Relaxed point defects in Ga2O3 (C2/m)

Each is one defect in a periodic cell, named by the atoms that it adds and removes. Nearby atoms may have rearranged, and its site needn't be the most stable one. Unless it was free, the lattice is the bulk crystal's, which may come from another functional.

One interstitial Ni atom (Ga32NiO48, charge +4), loosely relaxed in r2SCAN:
81
Lattice="7.5162 1.5195 -5.6376 -6.1277 7.5977 -0.0024 4.7393 7.5977 5.6424" pbc="T T T"
O 3.408 6.09 -5.264
Ga 5.355 3.068 -4.663
Ga 5.317 6.068 -4.556
O 7.261 3.057 -4.336
O 1.107 7.57 -4.287
Ga 8.164 4.618 -3.967
Ga 2.046 6.03 -3.989
Ga 2.036 9.105 -3.933
O 5.033 1.51 -3.588
O 5.01 4.515 -3.403
O 4.968 7.59 -3.417
O 2.563 6.025 -2.223
O 8.634 7.642 -2.232
O 2.639 9.102 -2.212
O 2.555 12.166 -2.222
O 2.726 2.862 -2.14
Ga -1.979 9.103 -2.086
Ga 5.479 7.537 -1.666
Ga 5.48 10.649 -1.699
Ga 5.455 4.451 -1.62
Ga -0.666 6.151 -1.619
O 0.318 4.563 -1.438
O 6.416 6.005 -1.334
O 0.276 7.746 -1.293
O 6.382 9.099 -1.3
O 0.278 10.46 -1.303
O 6.401 12.19 -1.347
Ga 8.324 6.089 -1.082
Ga 2.229 7.561 -1.145
Ga 2.234 10.654 -1.133
Ga 2.21 4.571 -0.998
Ga 8.283 9.087 -0.969
Ga 1.819 1.523 -0.829
O 10.204 9.095 -0.388
O 4.101 13.674 -0.371
O 4.086 4.526 -0.33
O -2.043 6.108 -0.344
O 4.11 7.6 -0.349
O -1.817 9.118 -0.25
O 4.111 10.612 -0.35
Ni 0.007 9.116 -0.007
O 1.83 9.115 0.241
O 2.042 6.098 0.329
O -4.116 7.626 0.35
O 8.172 7.554 0.346
O 2.04 12.139 0.342
O 2.015 3.034 0.351
O 8.169 10.664 0.404
Ga 4.277 9.117 0.837
Ga 3.911 6.064 0.996
Ga 3.881 12.193 1.017
Ga 3.966 15.157 0.976
Ga -2.227 7.579 1.127
Ga -2.219 10.667 1.139
O -0.291 4.631 1.338
O -0.257 7.78 1.301
O -0.253 10.481 1.294
O 5.8 6.074 1.439
O 5.962 9.078 1.503
O 5.773 12.08 1.458
Ga 0.677 6.179 1.62
Ga 0.668 12.092 1.622
Ga 6.907 7.509 1.685
Ga 6.889 10.651 1.708
O 3.376 7.781 2.139
Ga 1.931 9.141 2.078
O 3.566 4.606 2.219
O -2.623 9.13 2.209
O 3.371 10.483 2.161
O 3.584 13.688 2.235
O 1.146 12.152 3.412
O 1.341 15.354 3.479
O 1.094 9.131 3.608
Ga 3.956 7.588 3.931
Ga 3.938 10.734 3.953
Ga -2.057 12.208 3.985
O 4.882 9.163 4.137
O -1.05 13.76 4.183
Ga 0.846 13.649 4.628
Ga 0.761 10.684 4.672
O 2.686 10.688 5.304

One interstitial Ni atom (Ga32NiO48), loosely relaxed in r2SCAN:
81
Lattice="7.5162 1.5195 -5.6376 -6.1277 7.5977 -0.0024 4.7393 7.5977 5.6424" pbc="T T T"
O 3.425 6.078 -5.281
Ga 5.27 3.015 -4.597
Ga 5.285 6.075 -4.589
O 7.163 3.007 -4.331
O 1.091 7.61 -4.28
Ga 2.075 6.086 -3.992
Ga 2.094 9.139 -3.966
O 4.922 1.494 -3.449
O 4.972 4.548 -3.442
O 4.932 7.6 -3.444
Ni 3.714 11.389 -2.782
O 2.596 3.023 -2.248
O 2.567 6.072 -2.224
O 8.695 7.581 -2.21
O 2.505 9.064 -2.177
O 2.218 12.21 -2.203
Ga 5.478 4.55 -1.681
Ga -0.72 6.039 -1.675
Ga 5.375 7.608 -1.67
Ga -0.723 9.074 -1.688
Ga 5.517 10.633 -1.531
O 0.302 4.535 -1.409
O 0.268 7.558 -1.383
O 0.257 10.584 -1.355
O 6.375 6.113 -1.338
O 6.438 9.079 -1.337
O 6.472 12.178 -1.328
Ga 2.207 1.513 -1.078
Ga 2.225 4.549 -1.099
Ga 8.348 9.105 -1.064
Ga 8.278 6.116 -1.003
Ga 2.17 7.56 -1.03
Ga 2.144 10.578 -0.976
O 4.112 4.565 -0.395
O -2.052 6.064 -0.367
O -2.044 9.104 -0.37
O 10.205 9.099 -0.37
O 4.064 13.656 -0.372
O 4.067 7.604 -0.345
O 4.096 10.605 -0.267
O 2.033 3.051 0.245
O 2.042 6.055 0.332
O 8.153 10.631 0.34
O -4.089 7.601 0.355
O 8.163 7.597 0.358
O 2.004 9.093 0.379
O 2.027 12.145 0.358
Ga 3.94 6.093 1.017
Ga -2.18 7.553 0.996
Ga -2.166 10.67 0.957
Ga 3.93 15.186 1.032
Ga 3.894 9.104 1.082
Ga 3.905 12.143 1.059
O -0.322 4.582 1.304
O -0.278 7.56 1.347
O 5.841 6.094 1.382
O 5.814 9.12 1.386
O -0.281 10.662 1.356
O 5.817 12.159 1.375
Ga 0.616 3.033 1.505
Ga 6.818 10.639 1.647
Ga 0.727 6.056 1.654
Ga 6.83 7.613 1.665
Ga 0.649 9.111 1.668
Ga 0.704 12.174 1.675
O 3.596 4.579 2.154
O 3.547 7.583 2.211
O -2.309 9.076 2.189
O 3.519 10.629 2.227
O 3.555 13.67 2.191
O 1.152 9.113 3.43
O 1.198 12.167 3.436
O 1.169 15.181 3.435
Ga -2.126 12.112 3.941
Ga 4.04 7.568 3.979
Ga 4.036 10.614 3.978
O 5.036 9.095 4.248
O -1.111 13.635 4.259
Ga 0.849 10.647 4.583
Ga 0.793 13.667 4.597
O 2.703 10.625 5.286

One interstitial Ni atom (Ga32NiO48, charge +1, atomic moments summing to 1 μB), loosely relaxed in r2SCAN:
81
Lattice="7.5162 1.5195 -5.6376 -6.1277 7.5977 -0.0024 4.7393 7.5977 5.6424" pbc="T T T"
O 3.418 6.126 -5.29
Ga 5.246 3.066 -4.613
Ga 5.282 6.117 -4.601
O 7.137 3.078 -4.344
O 1.026 7.538 -4.344
Ga 1.907 9.103 -4.164
Ga 8.179 4.556 -4.016
Ga 2.08 6.067 -3.995
O 4.942 1.52 -3.471
O 4.887 4.603 -3.461
O 4.905 7.728 -3.43
Ni 3.741 9.894 -2.837
O 2.578 3.043 -2.207
O 2.531 6.083 -2.219
O 8.729 7.57 -2.219
O 2.222 9.08 -2.243
O 2.587 12.043 -2.248
Ga 5.374 4.595 -1.698
Ga -0.723 6.05 -1.698
Ga 5.439 7.617 -1.659
Ga -0.707 9.113 -1.709
Ga 5.58 10.671 -1.513
O 0.281 4.544 -1.375
O 6.429 6.083 -1.434
O 0.235 7.573 -1.364
O 0.213 10.672 -1.397
O 6.478 9.098 -1.332
O 6.459 12.238 -1.333
Ga 2.197 1.525 -1.071
Ga 2.185 4.557 -1.065
Ga 8.334 6.059 -1.077
Ga 8.37 9.105 -1.065
Ga 2.139 7.56 -1.028
Ga 2.062 10.655 -0.95
O 4.07 4.59 -0.374
O -2.04 6.08 -0.364
O 4.06 7.627 -0.398
O -2.036 9.125 -0.377
O 10.215 9.121 -0.378
O 4.067 13.65 -0.388
O 4.085 10.641 -0.346
O 2.031 6.067 0.331
O -4.113 7.613 0.309
O 8.154 7.587 0.33
O 2.009 9.131 0.337
O 8.139 10.649 0.342
O 2.013 12.176 0.327
O 2.043 3.028 0.359
Ga -2.093 7.601 0.915
Ga 3.916 6.098 1.025
Ga 3.907 9.131 1.032
Ga -2.166 10.698 0.986
Ga 3.912 12.153 1.036
Ga 3.867 15.176 1.021
O 5.82 6.111 1.338
O -0.262 10.681 1.323
O -0.328 4.571 1.393
O -0.241 7.582 1.356
O 5.814 9.131 1.369
O 5.816 12.146 1.375
Ga 6.827 7.619 1.644
Ga 0.726 6.06 1.655
Ga 0.68 9.141 1.667
Ga 6.824 10.639 1.672
Ga 0.696 12.202 1.66
O 3.567 4.575 2.182
O 3.523 7.612 2.167
O -2.251 9.179 2.203
O 3.522 10.641 2.194
O 3.524 13.659 2.183
O 1.154 9.135 3.434
O 1.187 12.191 3.421
O 1.192 15.21 3.409
Ga 4.015 7.616 3.93
Ga 4.013 10.633 3.962
Ga -2.11 12.191 3.954
O 5.027 9.122 4.236
O -1.104 13.707 4.227
Ga 0.84 10.676 4.583
Ga 0.801 13.698 4.565
O 2.684 10.663 5.273

One interstitial Ni atom (Ga32NiO48, charge +3, atomic moments summing to 2.9 μB), loosely relaxed in r2SCAN:
81
Lattice="7.5162 1.5195 -5.6376 -6.1277 7.5977 -0.0024 4.7393 7.5977 5.6424" pbc="T T T"
O 3.442 6.11 -5.257
Ga 5.365 3.072 -4.618
Ga 5.337 6.092 -4.546
O 7.282 3.061 -4.34
O 1.113 7.562 -4.24
Ga 2.1 6.048 -3.969
Ga 8.179 4.623 -3.948
Ga 2.029 9.102 -3.904
O 5.099 1.521 -3.473
O 5.023 4.543 -3.399
O 4.996 7.623 -3.422
O 2.606 2.868 -2.19
O 2.634 5.991 -2.217
O 8.703 7.648 -2.191
O 2.641 9.107 -2.19
O 2.609 12.191 -2.221
Ga 3.965 1.512 -2.143
Ga 5.493 7.601 -1.653
Ga 5.458 10.648 -1.662
Ga 5.478 4.53 -1.626
Ga -0.659 6.086 -1.65
O 0.313 4.515 -1.43
O 6.466 9.139 -1.386
O 6.462 12.165 -1.382
O 6.451 6.068 -1.348
O 0.39 7.588 -1.348
O 0.374 10.6 -1.35
Ga 8.358 6.1 -1.053
Ga 2.328 7.528 -1.111
Ga 2.308 10.68 -1.094
Ga 2.212 4.542 -1.012
Ga 8.331 9.107 -0.932
Ga 1.757 1.509 -0.78
O -2.023 6.149 -0.354
O 4.138 7.581 -0.356
O 4.126 10.633 -0.352
O 4.118 13.684 -0.356
O -2.036 3.102 -0.297
O 4.114 4.482 -0.339
O -1.941 9.112 -0.318
Ni 0.018 9.091 -0.349
O 10.227 9.088 -0.307
O 2.066 6.042 0.332
O 2.002 9.108 0.321
O 2.054 12.18 0.332
O 2.006 3.032 0.356
O -4.136 7.605 0.369
O 8.168 7.598 0.394
O 8.169 10.645 0.442
Ga 3.93 6.057 1.04
Ga 3.945 9.11 1.001
Ga 3.9 12.173 1.049
Ga 3.97 15.155 1.023
Ga -2.215 7.599 1.084
Ga -2.2 10.643 1.092
O -0.183 7.752 1.316
O -0.183 10.516 1.321
O -0.272 4.64 1.361
O 5.824 6.036 1.417
O 5.809 9.093 1.379
O 5.804 12.145 1.404
Ga 6.783 7.56 1.625
Ga 6.765 10.628 1.646
Ga 0.752 6.144 1.66
Ga 0.745 12.129 1.658
Ga 0.996 9.142 1.919
O 3.456 7.597 2.146
O 3.596 4.546 2.216
O -2.554 9.124 2.2
O 3.438 10.621 2.153
O 3.555 13.692 2.232
O 1.184 12.167 3.448
O 1.22 15.35 3.438
O 1.328 9.141 3.643
Ga 3.902 7.552 3.919
Ga 3.891 10.696 3.924
Ga -2.043 12.174 3.99
O 4.839 9.127 4.144
O -1.066 13.735 4.228
Ga 0.831 13.672 4.623
Ga 0.81 10.686 4.7

One interstitial N atom (Ga32NO48, charge -3), relaxed in r2SCAN:
81
Lattice="7.5162 1.5195 -5.6376 -6.1277 7.5977 -0.0024 4.7393 7.5977 5.6424" pbc="T T T"
O 3.471 6.57 -5.388
Ga 5.175 3.005 -4.587
Ga 5.194 6.074 -4.602
O 7.167 2.956 -4.421
O 1.075 7.493 -4.34
Ga 8.028 4.541 -4.064
Ga 2.119 5.941 -4.109
Ga 2.038 9.04 -4.1
O 4.96 7.629 -3.477
O 5.044 1.45 -3.433
O 5.405 4.539 -3.404
O 8.637 7.554 -2.305
O 2.509 9.085 -2.31
O 2.441 12.129 -2.3
O 2.506 3.041 -2.232
O 2.504 6.075 -2.25
Ga -0.706 6.077 -1.768
Ga 5.4 7.597 -1.709
Ga -0.715 9.082 -1.658
Ga 5.483 10.679 -1.671
Ga 5.463 4.531 -1.602
O 6.402 9.086 -1.455
O 0.206 4.529 -1.402
O 6.392 6.093 -1.357
O 0.298 7.576 -1.411
O 0.29 10.582 -1.337
N 6.432 12.169 -1.288
Ga 8.341 9.056 -1.155
Ga 2.129 1.585 -1.085
Ga 2.144 4.555 -1.12
Ga 8.311 6.047 -1.109
Ga 2.185 7.58 -1.121
Ga 2.195 10.593 -1.133
O -1.986 6.255 -0.453
O 4.063 4.554 -0.383
O 4.058 7.583 -0.415
O 10.254 8.985 -0.442
O -2.062 9.182 -0.385
O 4.023 10.588 -0.44
O 4.04 13.655 -0.445
O 1.958 3.078 0.342
O 2.009 6.066 0.296
O 8.136 7.439 0.289
O -4.116 7.742 0.281
O 1.991 9.083 0.294
O 1.973 12.123 0.283
O 8.185 10.003 0.414
Ga 3.891 6.074 1.006
Ga -2.221 7.635 0.98
Ga 3.874 9.131 0.985
Ga 3.812 12.151 0.985
Ga 3.905 15.161 0.96
Ga -2.264 10.647 1.053
O -0.359 4.615 1.244
O 8.002 12.13 1.172
O 5.803 6.11 1.339
O -0.3 7.663 1.343
O 5.752 9.17 1.322
O -0.319 10.671 1.348
Ga 6.8 7.675 1.542
O 5.558 12.132 1.523
Ga 0.648 6.104 1.562
Ga 6.837 10.729 1.555
Ga 0.717 9.174 1.685
Ga 0.687 12.189 1.656
O 3.5 7.602 2.127
O 3.365 10.606 2.144
O 3.441 13.696 2.149
O 3.533 4.586 2.177
O -2.585 9.116 2.18
O 1.135 15.31 3.328
O 1.211 9.118 3.443
O 1.254 12.209 3.384
Ga 4.019 7.603 3.893
Ga 3.893 10.646 3.899
Ga -2.03 12.142 3.962
O -1.072 13.725 4.118
O 4.952 9.163 4.163
Ga 0.864 13.792 4.448
Ga 0.715 10.734 4.727
O 2.605 10.635 5.271

One interstitial N atom (Ga32NO48, charge -1), loosely relaxed in r2SCAN:
81
Lattice="7.5162 1.5195 -5.6376 -6.1277 7.5977 -0.0024 4.7393 7.5977 5.6424" pbc="T T T"
O 3.452 6.103 -5.309
Ga 5.303 3.026 -4.642
Ga 5.311 6.082 -4.644
O 7.22 3.012 -4.324
O 1.079 7.539 -4.331
Ga 2.012 5.957 -4.058
Ga 2.072 9.065 -4.046
O 4.988 1.503 -3.479
O 4.967 4.547 -3.49
O 4.965 7.613 -3.486
O 2.635 3.013 -2.258
O 2.627 6.091 -2.266
O 8.679 7.605 -2.251
O 2.538 9.112 -2.27
O 2.557 12.143 -2.265
Ga 5.415 4.55 -1.72
Ga -0.687 6.045 -1.735
Ga 5.43 7.586 -1.719
Ga -0.689 9.097 -1.711
Ga 5.406 10.617 -1.744
O 6.405 6.065 -1.373
O 0.305 7.572 -1.445
O 6.417 9.108 -1.427
O 0.281 10.63 -1.386
N 6.418 12.167 -1.301
Ga 2.19 4.556 -1.159
Ga 2.215 1.526 -1.11
O 0.227 4.564 -1.088
Ga 8.322 6.074 -1.105
Ga 2.214 7.583 -1.121
Ga 8.325 9.121 -1.081
Ga 2.197 10.636 -1.102
O 4.093 4.555 -0.405
O -2.032 6.1 -0.41
O 4.094 7.603 -0.409
O -2.019 9.116 -0.401
O 10.225 9.112 -0.406
O 4.062 10.601 -0.42
O 4.058 13.712 -0.423
O 6.09 12.16 0.136
O 2.039 3.022 0.299
O 2.042 6.089 0.299
O -4.099 7.599 0.297
O 8.141 7.613 0.307
O 2.015 9.109 0.29
O 8.185 10.604 0.335
O 2.046 12.154 0.293
Ga 3.921 6.085 0.976
Ga -2.2 7.593 0.979
Ga 3.897 9.12 0.994
Ga -2.212 10.647 0.976
Ga 4 12.153 1.007
Ga 3.903 15.186 0.995
O 5.83 6.094 1.344
O -0.29 7.599 1.313
O 5.806 9.161 1.323
O -0.307 10.657 1.419
O -0.329 4.552 1.478
Ga 0.693 3.024 1.593
Ga 0.704 6.069 1.601
Ga 6.808 7.641 1.615
Ga 0.704 9.119 1.613
Ga 6.755 10.733 1.592
Ga 0.736 12.184 1.61
O 3.537 4.574 2.131
O 3.564 7.599 2.149
O -2.57 9.115 2.125
O 3.464 10.618 2.155
O 5.603 12.133 2.214
O 3.488 13.687 2.155
O 1.198 9.095 3.378
O 1.209 12.185 3.383
O 1.165 15.203 3.383
Ga 4.037 7.631 3.924
Ga 4.064 10.681 3.895
Ga -2.111 12.2 3.892
O 5.043 9.147 4.193
O -1.096 13.707 4.205
Ga 0.876 10.64 4.516
Ga 0.814 13.678 4.556
O 2.714 10.626 5.227

One interstitial N atom (Ga32NO48, charge +1, atomic moments summing to 1.6 μB), loosely relaxed in r2SCAN:
81
Lattice="7.5162 1.5195 -5.6376 -6.1277 7.5977 -0.0024 4.7393 7.5977 5.6424" pbc="T T T"
O 3.43 6.048 -5.294
Ga 5.336 3.004 -4.592
Ga 5.333 6.035 -4.598
O 7.233 3.008 -4.28
O 1.117 7.544 -4.294
Ga 8.215 4.526 -3.976
Ga 2.103 9.081 -4.014
Ga 2.157 6.058 -3.92
O 4.961 7.548 -3.454
O 4.965 1.498 -3.444
O 4.961 4.528 -3.428
O 2.585 3.034 -2.19
O 2.645 6.059 -2.174
O 8.581 7.589 -2.182
O 2.552 9.127 -2.232
O 2.533 12.154 -2.196
Ga -0.676 6.052 -1.654
Ga 5.478 7.588 -1.706
Ga -0.67 9.092 -1.693
Ga 5.416 10.597 -1.678
Ga 5.399 4.535 -1.649
O 0.323 4.535 -1.374
O 0.313 7.577 -1.414
O 6.433 9.107 -1.368
O 0.276 10.624 -1.352
O 6.385 6.047 -1.325
O 6.53 12.014 -1.264
Ga 5.66 13.58 -1.158
Ga 2.199 1.482 -1.082
Ga 2.198 7.624 -1.083
Ga 2.209 4.547 -1.019
Ga 8.302 6.064 -1.029
Ga 8.334 9.1 -1.02
Ga 2.194 10.636 -1.048
O -2.015 6.04 -0.361
O 4.114 7.669 -0.419
O -2.023 9.056 -0.401
O 10.237 9.059 -0.365
O 4.092 10.666 -0.36
O 4.102 4.546 -0.251
O 4.08 13.658 -0.273
O 2.025 6.137 0.29
O -4.072 7.567 0.324
O 2.049 9.13 0.334
O 2.072 3.018 0.38
O 8.153 7.566 0.369
O 8.213 10.595 0.374
O 2.018 12.152 0.365
Ga 3.969 6.253 0.856
Ga -2.141 10.449 0.935
Ga -2.187 7.519 1.025
Ga 3.94 9.183 1.033
Ga 3.897 12.159 1.099
Ga 3.911 15.176 1.075
O -0.279 7.584 1.342
O -0.272 4.538 1.358
O 5.78 6.059 1.418
O 5.846 9.134 1.374
O -0.295 10.597 1.397
O 5.844 12.17 1.387
Ga 0.713 6.067 1.648
Ga 6.809 7.59 1.656
Ga 0.739 9.085 1.665
Ga 6.86 10.646 1.664
Ga 0.683 12.14 1.666
O 3.586 7.648 2.15
O 3.002 5.1 2.247
O -2.542 9.021 2.18
O 3.558 10.648 2.222
O 3.541 13.668 2.239
N -2.539 11.675 2.61
O 1.241 9.071 3.429
O 1.172 12.121 3.434
O 1.19 15.169 3.414
Ga 4.019 7.559 3.934
Ga 4.075 10.608 3.982
O -1.06 13.654 4.235
O 5.041 9.071 4.254
Ga 0.911 10.58 4.588
Ga 0.861 13.657 4.575
O 2.744 10.613 5.294

One interstitial N atom (Ga32NO48, charge +3), loosely relaxed in r2SCAN:
81
Lattice="7.5162 1.5195 -5.6376 -6.1277 7.5977 -0.0024 4.7393 7.5977 5.6424" pbc="T T T"
O 3.425 6.13 -5.255
Ga 1.622 9.138 -5.06
Ga 5.33 6.004 -4.676
Ga 5.233 3.082 -4.517
O 7.149 3.033 -4.197
O 0.988 7.644 -4.213
Ga 8.216 4.509 -3.929
Ga 2.07 6.169 -3.938
O 4.854 1.548 -3.416
O 4.881 4.618 -3.401
O 4.834 7.698 -3.258
N 3.455 7.998 -3.242
O 3.179 8.852 -2.434
O 2.516 3.042 -2.213
O 2.585 12.156 -2.158
O 2.489 6.078 -2.124
O 8.746 7.642 -2.145
Ga -0.647 9.149 -1.71
Ga 5.404 10.683 -1.673
Ga 5.413 4.583 -1.648
Ga -0.689 6.065 -1.619
Ga 5.435 13.724 -1.57
O 6.453 6.086 -1.351
O 0.301 7.612 -1.368
Ga 5.528 7.629 -1.394
O 0.342 10.669 -1.421
O 0.261 4.525 -1.31
O 6.438 9.18 -1.35
O 6.415 12.185 -1.35
Ga 2.263 1.536 -1.099
Ga 2.173 4.503 -1.017
Ga 8.378 6.121 -1.021
Ga 8.337 9.165 -0.998
Ga 2.087 7.432 -0.805
Ga 2.137 10.823 -0.849
O -1.988 9.176 -0.398
O 4.049 10.629 -0.371
O 4.089 4.563 -0.326
O 4.038 7.581 -0.332
O 10.285 9.149 -0.3
O 4.08 13.684 -0.29
O -1.997 6.111 -0.245
O 1.996 9.132 0.237
O -4.063 7.623 0.28
O 2.029 3.02 0.38
O 1.996 5.992 0.439
O 8.148 7.635 0.361
O 8.146 10.66 0.361
O 2.029 12.22 0.445
Ga -2.086 7.75 0.897
Ga 3.923 9.158 1
Ga 3.922 6.038 1.069
Ga -2.198 10.681 1.08
Ga 3.937 12.197 1.129
Ga 3.838 15.183 1.132
O 5.807 6.125 1.412
O -0.265 7.591 1.411
O 5.807 9.13 1.385
O -0.271 10.651 1.366
O 5.829 12.217 1.408
O -0.346 4.539 1.488
Ga 6.834 7.631 1.687
Ga 0.722 9.136 1.685
Ga 6.792 10.674 1.65
Ga 0.659 12.197 1.721
Ga 0.677 6.042 1.756
O 3.428 7.624 2.088
O -2.523 9.118 2.173
O 3.57 10.62 2.22
O 3.601 4.583 2.278
O 3.507 13.677 2.284
O 1.225 9.133 3.448
O 1.228 15.199 3.429
O 1.155 12.184 3.479
Ga 3.849 7.611 3.807
Ga 4.037 10.59 4.003
O 4.988 9.006 4.378
O -1.147 13.814 4.391
Ga 0.794 10.648 4.609
Ga 0.861 13.698 4.586
O 2.686 10.636 5.295

One interstitial N atom (Ga32NO48, charge -2, atomic moments summing to 0.8 μB), loosely relaxed in r2SCAN:
81
Lattice="7.5162 1.5195 -5.6376 -6.1277 7.5977 -0.0024 4.7393 7.5977 5.6424" pbc="T T T"
O 3.445 6.112 -5.307
Ga 5.307 6.085 -4.654
Ga 5.293 3.033 -4.642
O 7.221 3.011 -4.343
O 1.071 7.536 -4.314
Ga 1.972 5.927 -4.052
Ga 2.072 9.063 -4.05
O 4.984 1.507 -3.479
O 4.971 4.552 -3.484
O 4.967 7.616 -3.488
O 2.611 3.026 -2.27
O 2.631 6.081 -2.269
O 2.532 9.101 -2.273
O 2.554 12.14 -2.27
O 8.67 7.609 -2.25
Ga -0.662 6 -1.767
Ga 5.418 4.543 -1.709
Ga 5.439 7.592 -1.722
Ga -0.684 9.079 -1.71
Ga 5.445 10.665 -1.719
O 0.299 10.619 -1.453
O 6.403 6.064 -1.355
O 0.305 7.548 -1.449
O 6.418 9.115 -1.421
Ga 2.209 1.535 -1.11
Ga 2.171 4.553 -1.147
Ga 8.332 6.071 -1.108
Ga 2.216 7.576 -1.122
Ga 8.326 9.129 -1.082
Ga 2.204 10.632 -1.101
O 0.197 4.545 -0.955
O 4.086 4.549 -0.406
O -2.019 6.108 -0.416
O 4.1 7.591 -0.412
O -2.022 9.117 -0.413
O 10.231 9.106 -0.402
O 4.064 10.593 -0.432
O 4.067 13.715 -0.431
O 2.043 3.017 0.308
O 2.04 6.093 0.302
O -4.104 7.597 0.29
O 8.137 7.619 0.3
O 2.017 9.095 0.288
O 8.177 10.6 0.34
O 6.053 12.149 0.323
O 2.066 12.157 0.288
Ga 3.929 6.069 0.982
Ga -2.199 7.599 0.975
Ga 3.893 9.115 0.989
Ga -2.206 10.644 1.018
Ga 4.032 12.16 1.019
Ga 3.9 15.193 0.988
O -0.287 7.612 1.319
O 5.799 9.172 1.329
O -0.258 10.666 1.26
O 5.842 6.092 1.358
O -0.344 4.559 1.539
Ga 0.683 3.03 1.59
Ga 0.7 6.075 1.601
Ga 6.808 7.653 1.61
Ga 0.71 9.134 1.635
Ga 6.695 10.784 1.593
Ga 0.761 12.183 1.623
O 3.516 4.59 2.137
O 3.582 7.589 2.146
O -2.592 9.093 2.124
O 3.441 10.603 2.145
O 3.437 13.717 2.145
O 5.476 12.174 2.428
O 1.265 9.075 3.377
O 1.275 12.2 3.382
O 1.152 15.217 3.381
Ga 4.041 7.62 3.924
N -0.977 10.643 3.868
Ga 4.054 10.695 3.89
Ga -2.06 12.149 3.922
O 5.032 9.152 4.186
O -1.088 13.7 4.22
Ga 0.821 10.64 4.545
Ga 0.83 13.677 4.55
O 2.698 10.629 5.23

One interstitial N atom (Ga32NO48, atomic moments summing to 0.8 μB), loosely relaxed in r2SCAN:
81
Lattice="7.5162 1.5195 -5.6376 -6.1277 7.5977 -0.0024 4.7393 7.5977 5.6424" pbc="T T T"
O 3.461 6.044 -5.282
Ga 5.347 3 -4.595
Ga 5.349 6.039 -4.596
O 7.238 3.006 -4.283
O 1.11 7.556 -4.267
Ga 8.219 4.527 -3.977
Ga 2.142 6.059 -3.962
Ga 2.106 9.081 -4.01
O 4.971 1.496 -3.441
O 4.984 4.527 -3.432
O 4.981 7.547 -3.448
O 2.59 3.023 -2.197
O 2.625 6.06 -2.206
O 8.53 7.584 -2.17
O 2.553 9.126 -2.231
O 2.513 12.147 -2.194
Ga -0.673 6.046 -1.652
Ga 5.487 7.582 -1.697
Ga -0.699 9.093 -1.675
Ga 5.433 10.602 -1.671
Ga 5.394 4.532 -1.645
O 0.316 4.52 -1.384
O 0.299 7.583 -1.41
O 0.271 10.618 -1.359
Ga 5.563 13.541 -1.351
O 6.388 6.038 -1.314
O 6.43 9.104 -1.338
O 6.537 12.007 -1.205
Ga 2.192 1.483 -1.06
Ga 2.195 7.615 -1.094
Ga 2.206 4.547 -1.039
Ga 8.31 6.061 -1.021
Ga 8.334 9.101 -1.016
Ga 2.187 10.631 -1.044
O -2.011 6.042 -0.359
O 4.109 7.656 -0.422
O -2.034 9.077 -0.369
O 10.24 9.051 -0.374
O 4.091 10.668 -0.364
O 4.082 4.557 -0.287
O 4.078 13.658 -0.271
O 2.031 3.004 0.344
O 1.997 6.135 0.255
O -4.068 7.556 0.336
O 2.047 9.132 0.322
O 8.157 7.57 0.382
O 8.228 10.591 0.382
O 2.018 12.15 0.366
Ga 3.941 6.234 0.878
Ga -2.173 7.529 1.031
Ga 3.949 9.192 1.013
Ga -2.183 10.511 1.006
Ga 3.904 12.166 1.092
Ga 3.921 15.171 1.067
O -0.259 4.542 1.356
O 5.792 6.07 1.412
O -0.264 7.578 1.351
O 5.855 9.137 1.375
O -0.277 10.593 1.387
O 5.839 12.158 1.415
Ga 0.749 6.064 1.654
Ga 6.814 7.592 1.668
Ga 0.745 9.087 1.663
Ga 6.867 10.645 1.661
Ga 0.676 12.141 1.663
O 3.582 7.711 2.136
O -2.546 8.996 2.201
O 3.559 10.655 2.215
O 3.542 13.669 2.242
O 3.158 5.306 2.343
N -2.553 11.65 2.535
O 1.235 9.07 3.432
O 1.176 12.121 3.432
O 1.189 15.167 3.43
Ga 4.018 7.508 3.905
Ga 4.084 10.58 3.971
O 5.037 9.038 4.247
O -1.063 13.619 4.282
Ga 0.907 10.586 4.59
Ga 0.847 13.645 4.586
O 2.752 10.606 5.287
